Relaxed structures from a DFT study of a free-standing 1.24 nm thick (111) film of TiSi2 (Fddd); with a the shortest axis and c the longest, 20 atomic layers, both faces Si-terminated and cut 0.28 Å above the next Si layer

They can include metastable forms, forms that only their symmetry keeps from distorting, and reference structures, such as a clean host or a free molecule. Many lattices were held, and may come from another functional.

A film (14 Si and 6 Ti atoms), relaxed in PBEsol:
20
Lattice="4.7607 0 0 1.2005 4.7371 0 0 0 26.4" pbc="T T F"
Si 3.246 3.575 7.527
Si 3.589 1.21 7.846
Si 1.194 3.301 8.799
Ti 1.212 0.777 9.014
Ti 3.642 2.707 10.021
Si 3.62 0.201 10.264
Si 1.27 2.106 11.207
Si 2.388 4.343 11.482
Si 3.572 1.507 12.438
Ti 4.775 3.716 12.734
Ti 1.207 0.908 13.666
Si 2.41 3.117 13.962
Si 3.593 0.281 14.918
Si 4.712 2.518 15.193
Si 2.361 4.423 16.136
Ti 2.34 1.917 16.379
Ti 4.77 3.847 17.386
Si 4.788 1.323 17.601
Si 2.393 3.414 18.554
Si 2.735 1.049 18.873

A film (14 Si and 6 Ti atoms), relaxed in r2SCAN:
20
Lattice="4.7607 0 0 1.2005 4.7371 0 0 0 26.4" pbc="T T F"
Si 3.113 3.489 7.473
Si 3.6 1.203 7.808
Si 1.173 3.302 8.837
Ti 1.213 0.772 8.978
Ti 3.628 2.713 10.005
Si 3.608 0.208 10.231
Si 1.271 2.096 11.201
Si 2.372 4.346 11.469
Si 3.551 1.511 12.425
Ti 4.777 3.715 12.735
Ti 1.205 0.909 13.665
Si 2.43 3.113 13.975
Si 3.609 0.278 14.931
Si 4.71 2.528 15.199
Si 2.374 4.416 16.169
Ti 2.354 1.911 16.395
Ti 4.769 3.852 17.422
Si 4.809 1.322 17.563
Si 2.382 3.421 18.592
Si 2.869 1.135 18.927
